Relaxed structures: Fd-3m Si(100) on I4/mmm K2MgH4(001)

1 cell of Si(100) on 1 of K2MgH4(001), with [01-1] along [010]; the film is strained by +3.8% and +3.8% in the plane and −3.3% along its normal. The learned potential PET-MAD placed the film on the substrate, for up to three pairs of terminations. DFT then relaxed up to 6 Å on each side of the interface, with the rest of the substrate held and the rest of the film rigid, and the same atoms of each slab alone.

The interface (H14K6Mg3Si17), relaxed in r2SCAN+rVV10:
40
Lattice="3.9862 0 0 0 3.9862 0 0 0 56" pbc="T T F"
H 3.979 3.982 7.44
K 1.99 1.988 7.476
H 1.991 0.004 9.43
Mg 3.985 0 9.414
H 0.003 1.993 9.434
K 1.987 1.989 11.35
H 3.983 3.985 11.418
H 1.993 1.993 14.12
K 0 0 14.17
H 1.993 0 16.119
H 0 1.993 16.119
Mg 1.993 1.993 16.119
K 0 0 18.068
H 1.993 1.993 18.118
H 3.961 0.002 20.834
K 1.969 1.994 20.894
H 3.959 1.999 22.817
Mg 3.959 3.982 22.807
H 1.966 3.966 22.856
K 1.964 1.878 24.777
H 3.957 0.324 24.946
Si 3.956 3.532 26.4
Si 1.962 0.205 27.559
Si 1.962 2.199 28.88
Si 3.955 2.173 30.204
Si 3.955 0.18 31.53
Si 1.962 0.18 32.844
Si 1.962 2.173 34.157
Si 3.955 2.173 35.47
Si 3.955 0.18 36.783
Si 1.962 0.18 38.097
Si 1.962 2.173 39.41
Si 3.955 2.173 40.723
Si 3.955 0.18 42.036
Si 1.963 0.187 43.346
Si 1.989 2.18 44.661
Si 0 2.182 45.978
Si 3.684 0.187 47.231
H 2.223 0.19 47.505
H 0.319 0.185 48.579

The strained slab of Fd-3m Si(100) alone (H2Si17), relaxed in r2SCAN+rVV10:
19
Lattice="3.9862 0 0 0 3.9862 0 0 0 35.84" pbc="T T F"
Si 3.953 0.674 6.756
Si 1.959 0.141 7.967
Si 1.957 2.149 9.312
Si 3.95 2.15 10.64
Si 3.948 0.156 11.971
Si 1.955 0.156 13.284
Si 1.955 2.149 14.598
Si 3.948 2.149 15.911
Si 3.948 0.156 17.224
Si 1.955 0.156 18.537
Si 1.955 2.149 19.851
Si 3.948 2.149 21.164
Si 3.948 0.156 22.477
Si 1.957 0.164 23.787
Si 1.982 2.157 25.101
Si 3.98 2.158 26.418
Si 3.678 0.163 27.672
H 2.217 0.166 27.945
H 0.313 0.161 29.02
